Relaxed surfaces of NbHf15C8N8 (P1)

Miller indices refer to the conventional cell with roughly a = 7.3 Å, b = 7.3 Å, c = 8.6 Å, alpha = 115.0°, beta = 75.3°, gamma = 107.5°. A slab's termination, or an adsorbate's site, needn't be the most stable one. Unless it was free, the lattice is the bulk crystal's, which may come from another functional.

A (010) slab (16 C, 30 Hf, 16 N and 2 Nb atoms), relaxed in r2SCAN with the first 24 atoms held:
64
Lattice="7.2442 0 0 -2.1727 8.2787 0 0 0 27.5972" pbc="T T F"
C 2.889 2.657 11.499
Hf 5.069 1.944 11.727
N -0.011 1.264 11.886
Hf 2.166 0.574 12.074
C 2.169 8.151 12.303
Hf 4.332 7.475 12.518
N -0.737 6.759 12.71
Hf 1.463 6.077 12.886
C 3.614 5.372 13.099
Hf 5.78 4.663 13.317
N 0.726 3.996 13.5
Hf 2.913 3.269 13.695
C 5.052 2.594 13.902
Nb -0.088 1.879 14.172
N 2.176 1.187 14.302
Hf 4.366 0.514 14.49
C 4.331 8.088 14.704
Hf -0.751 7.416 14.914
N 1.431 6.693 15.105
Hf 3.635 6.024 15.283
C 5.788 5.307 15.504
Hf 0.687 4.597 15.704
N 2.873 3.928 15.902
Hf 5.083 3.209 16.075
C -1.904 8 7.549
Nb -0.069 7.324 7.885
N 2.137 6.717 8.017
Hf 4.29 6.235 8.17
C -0.733 5.454 8.329
Hf 1.462 4.779 8.644
N 3.628 4.093 8.739
Hf 5.788 3.476 9.025
C 0.709 2.751 9.118
Hf 2.9 2.091 9.389
Hf 0.008 0.686 9.465
N 5.069 1.402 9.55
C -0.007 8.222 9.855
Hf 2.171 7.588 10.031
N 4.326 6.83 10.24
Hf -0.708 6.151 10.537
C 1.44 5.435 10.721
Hf 3.591 4.753 10.958
N 5.792 4.034 11.09
Hf 0.722 3.318 11.36
C -0.021 2.528 16.317
Hf 2.122 1.827 16.433
N 4.326 1.137 16.724
Hf 6.543 0.435 16.835
C -0.733 8.023 17.086
Hf 1.413 7.294 17.276
N 3.623 6.654 17.56
Hf -1.463 5.867 17.735
C 0.703 5.242 17.985
Hf 2.884 4.439 18.118
N 5.02 3.795 18.264
Hf -0.028 3.079 18.402
C 2.175 2.463 18.713
Hf 4.306 1.721 18.773
N 6.478 1.032 19.085
Hf 1.45 0.414 19.156
C 1.448 7.96 19.52
Hf 3.703 7.316 19.563
N -1.402 6.722 19.824
Hf 0.619 6.089 20.005

A (010) slab (16 C, 30 Hf, 16 N and 2 Nb atoms), relaxed in r2SCAN with the first 24 atoms held:
64
Lattice="7.2442 0 0 -2.1727 8.2787 0 0 0 27.6214" pbc="T T F"
Nb -0.088 1.879 11.578
N 2.176 1.187 11.709
Hf 4.366 0.514 11.896
C 4.331 8.088 12.111
Hf -0.751 7.416 12.32
N 1.431 6.693 12.511
Hf 3.635 6.024 12.69
C 5.788 5.307 12.91
Hf 0.687 4.597 13.11
N 2.873 3.928 13.309
Hf 5.083 3.209 13.481
C -0.014 2.529 13.719
Hf 2.126 1.833 13.902
N 4.328 1.136 14.113
Hf 6.526 0.454 14.285
C -0.739 8.023 14.51
Hf 1.419 7.324 14.728
N 3.61 6.63 14.922
Hf -1.459 5.933 15.115
C 0.705 5.248 15.308
Hf 2.885 4.534 15.537
N 5.049 3.854 15.695
Hf -0.018 3.165 15.883
C 2.158 2.463 16.112
Hf 2.257 7.324 7.613
N 4.27 6.674 7.794
C 1.418 5.44 8.099
Hf -0.829 6.084 8.053
N 5.809 4.09 8.55
Hf 3.59 4.709 8.461
C 2.864 2.658 8.916
Hf 0.722 3.397 8.866
Hf 5.078 2.03 9.193
N 0.011 1.32 9.332
Hf 2.146 0.683 9.511
C 2.165 8.154 9.638
Hf 4.341 7.551 9.879
N -0.754 6.745 10.066
Hf 1.461 6.115 10.338
C 3.603 5.372 10.523
Hf 5.758 4.673 10.781
N 0.72 3.995 10.895
Hf 2.913 3.269 11.173
C 5.051 2.59 11.297
Hf 4.322 1.804 16.267
N 6.498 1.081 16.551
Hf 1.469 0.381 16.658
C 1.443 7.968 16.897
Hf 3.588 7.243 17.084
N -1.449 6.578 17.393
Hf 0.699 5.792 17.584
C 2.882 5.18 17.81
N -0.032 3.713 18.067
Hf 2.147 3.029 18.225
Nb 4.988 4.449 18.271
C 4.335 2.404 18.52
Hf 6.5 1.686 18.601
N 1.413 1.013 18.884
Hf 3.603 0.363 18.966
C 3.613 7.949 19.311
Hf -1.403 7.189 19.432
N 0.75 6.679 19.611
Hf 2.87 6.059 19.841
C 4.899 5.294 20.008

A (001) slab (16 C, 30 Hf, 16 N and 2 Nb atoms), relaxed in r2SCAN with the first 28 atoms held:
64
Lattice="7.2438 0 0 2.1842 6.9071 0 0 0 30.0727" pbc="T T F"
C 1.458 0.304 11.809
Hf 5.797 6.504 12.034
N 7.99 5.851 12.289
Hf 2.939 5.166 12.517
C 5.09 4.486 12.768
Hf 7.236 3.784 12.986
N 2.197 3.119 13.252
Hf 4.383 2.442 13.47
C 6.532 1.75 13.728
Hf 1.444 1.049 13.951
N 3.635 0.39 14.212
Hf 8.008 6.617 14.458
C 2.916 5.925 14.685
Hf 5.074 5.221 14.898
N 7.27 4.552 15.174
Hf 2.203 3.879 15.423
C 4.363 3.188 15.647
Hf 6.537 2.503 15.893
N 1.465 1.816 16.11
Hf 3.64 1.169 16.38
C 5.81 0.464 16.601
Hf 2.902 6.665 16.857
N 5.101 6.012 17.074
Hf 7.283 5.309 17.347
C 2.199 4.644 17.56
Hf 4.33 3.938 17.805
N 6.528 3.279 18.038
Nb 1.547 2.643 18.325
N 3.831 5.423 7.669
Hf 5.756 4.761 7.876
C 7.922 4.213 8.045
Hf 2.827 3.711 8.286
N 5.097 2.906 8.484
Hf 7.279 2.27 8.822
C 2.217 1.627 8.947
Hf 4.35 1.033 9.303
N 6.517 0.302 9.493
Hf 3.67 6.47 9.47
C 5.832 5.797 9.832
Hf 7.969 5.143 10.037
N 2.889 4.417 10.315
Nb 5.159 3.758 10.691
C 7.259 3.048 10.858
Hf 2.142 2.359 11.114
N 4.346 1.667 11.316
Hf 6.563 0.991 11.606
C 3.637 1.909 18.548
Hf 5.788 1.23 18.7
N 0.743 0.52 19.04
Hf 5.121 6.768 19.191
C 7.274 6.071 19.463
Hf 2.183 5.32 19.682
N 4.399 4.718 20.006
Hf 6.558 3.949 20.251
C 1.471 3.334 20.534
Hf 3.64 2.577 20.683
N 5.829 1.927 20.852
Hf 0.74 1.197 21.033
C 2.896 0.567 21.395
Hf 7.278 6.851 21.486
N 2.192 6.159 21.857
Hf 4.5 5.494 22.006
C 6.627 4.911 22.31
Hf 1.431 4.323 22.476

A (10-1) slab (24 C, 45 Hf, 24 N and 3 Nb atoms), relaxed in r2SCAN with the first 36 atoms held:
96
Lattice="7.2438 0 0 1.4437 11.1164 0 0 0 29.0015" pbc="T T F"
C 5.779 2.077 11.965
C 6.513 7.639 11.965
Hf 0.693 2.734 12.296
Hf 1.41 8.279 12.268
N 2.89 3.408 12.558
N 3.596 8.972 12.559
Hf 5.066 4.067 12.843
Hf 5.78 9.589 12.838
C 7.226 4.721 13.159
C 7.949 10.278 13.157
Hf 2.156 5.387 13.453
Hf 2.86 10.944 13.482
N 3.61 0.477 13.749
N 4.328 6.034 13.771
Hf 6.503 6.688 14.022
Hf 5.802 1.13 14.058
C 0.71 1.795 14.345
C 1.429 7.351 14.349
Hf 2.855 2.453 14.672
Hf 3.581 8.038 14.651
N 5.06 3.118 14.938
N 5.779 8.661 14.944
Hf 7.246 3.758 15.248
Hf 7.962 9.358 15.232
C 2.151 4.437 15.539
C 2.878 9.986 15.537
Hf 5.009 10.666 15.847
Hf 4.307 5.098 15.862
N 5.763 0.187 16.135
N 6.499 5.755 16.128
Nb 0.782 0.845 16.366
Hf 1.443 6.417 16.419
C 2.885 1.52 16.733
C 3.595 7.074 16.733
Hf 5.026 2.16 17.037
Hf 5.752 7.731 17.065
Hf 3.703 3.456 7.624
Hf 4.43 8.994 7.638
N 5.73 4.074 7.887
N 6.453 9.64 7.885
Hf 0.618 4.592 8.231
Hf 1.338 10.151 8.233
C 2.869 5.239 8.362
C 3.592 10.795 8.363
Hf 4.341 0.345 8.8
Hf 5.068 5.909 8.804
N 6.556 0.932 9.018
N 7.281 6.483 9.014
Hf 1.454 1.586 9.256
Hf 2.175 7.146 9.281
C 3.606 2.382 9.518
C 4.331 7.938 9.511
Hf 5.778 2.966 9.858
Hf 6.496 8.507 9.855
N 0.705 3.685 10.14
N 1.424 9.245 10.133
Hf 2.907 4.325 10.496
Hf 3.635 9.844 10.506
C 5.055 5.002 10.777
C 5.775 10.55 10.784
Hf 6.479 0.095 11.129
Hf 7.191 5.658 11.122
N 1.434 0.765 11.333
N 2.157 6.324 11.333
Hf 3.624 1.447 11.636
Nb 4.398 7.024 11.559
N 7.208 2.844 17.327
N 7.942 8.405 17.342
Hf 2.124 3.455 17.578
Hf 2.861 9.057 17.595
C 4.32 4.153 17.918
C 5.046 9.715 17.923
Hf 6.501 4.8 18.164
Hf 7.245 10.392 18.179
N 1.428 5.475 18.578
N 2.152 11.03 18.604
Hf 2.851 0.612 18.842
Hf 3.572 6.186 18.862
C 5.033 1.217 19.165
C 5.775 6.756 19.153
N 2.13 2.625 19.649
Hf 7.939 7.511 19.644
Hf 7.216 1.911 19.658
N 2.864 8.16 19.655
Hf 4.261 3.27 19.882
Hf 5.004 8.827 19.901
C 6.478 3.92 20.27
C 7.2 9.458 20.28
Hf 1.472 4.631 20.558
Hf 2.189 10.207 20.597
N 3.617 5.048 20.771
N 4.365 10.611 20.771
Nb 5.827 5.678 20.976
Hf 5.04 0.149 21.095
C 7.031 0.753 21.417
C 7.657 6.281 21.413

A (101) slab (16 C, 30 Hf, 16 N and 2 Nb atoms), relaxed in r2SCAN with the first 20 atoms held:
64
Lattice="7.2438 0 0 -1.4316 9.6025 0 0 0 26.0305" pbc="T T F"
C -0.003 2.173 11.625
C 5.081 4.575 11.632
C 2.906 6.978 11.627
C 0.732 9.375 11.628
Hf 2.149 1.954 12.343
Hf -0.022 4.348 12.304
Hf 5.052 6.731 12.319
Hf 2.889 9.123 12.32
N 4.348 1.735 12.995
N 2.164 4.14 13.026
N 0.013 6.544 13.01
N 5.086 8.941 13.02
Hf 6.53 1.53 13.722
Hf 4.349 3.935 13.671
Hf 2.199 6.311 13.682
Hf 0.018 8.735 13.707
C 1.447 1.301 14.381
C 6.518 3.699 14.393
C 4.348 6.101 14.39
C 2.179 8.499 14.394
N 1.629 3.641 7.745
N 4.526 8.439 7.734
Hf 5.792 0.779 8.303
Hf 3.541 3.286 8.344
Hf 1.46 5.578 8.334
Hf -0.8 8.078 8.325
C 0.67 0.588 8.918
C 5.737 3.023 8.869
C 3.576 5.396 8.944
C 1.4 7.82 8.87
Hf 0.663 2.793 9.419
Hf 3.566 7.596 9.417
Hf 2.809 0.351 9.589
Hf 5.717 5.153 9.602
N 5.064 0.211 10.243
N 0.714 5.001 10.238
N 2.888 2.61 10.255
N 5.798 7.416 10.253
Hf 7.231 0.002 11.012
Hf 5.07 2.391 10.978
Nb 2.931 4.847 11.021
Hf 0.75 7.174 10.98
Hf 3.617 1.069 15.007
Hf 1.439 3.496 15.03
Hf -0.72 5.866 15.009
Hf 4.344 8.288 15.037
N 5.778 0.874 15.765
N 3.628 3.255 15.774
N 1.446 5.67 15.787
N -0.711 8.05 15.756
Nb 0.848 0.785 16.4
Hf 3.702 5.52 16.433
Hf 5.854 3.064 16.594
Hf 1.503 7.882 16.604
C 2.891 0.49 17.105
C 0.776 2.805 17.146
C 5.838 5.278 17.101
C 3.684 7.659 17.16
Hf 5.068 0.297 17.688
Hf 2.976 2.583 17.699
Hf 0.709 5.086 17.715
Hf 5.887 7.414 17.677
N 4.895 2.23 18.285
N 0.555 7.025 18.286
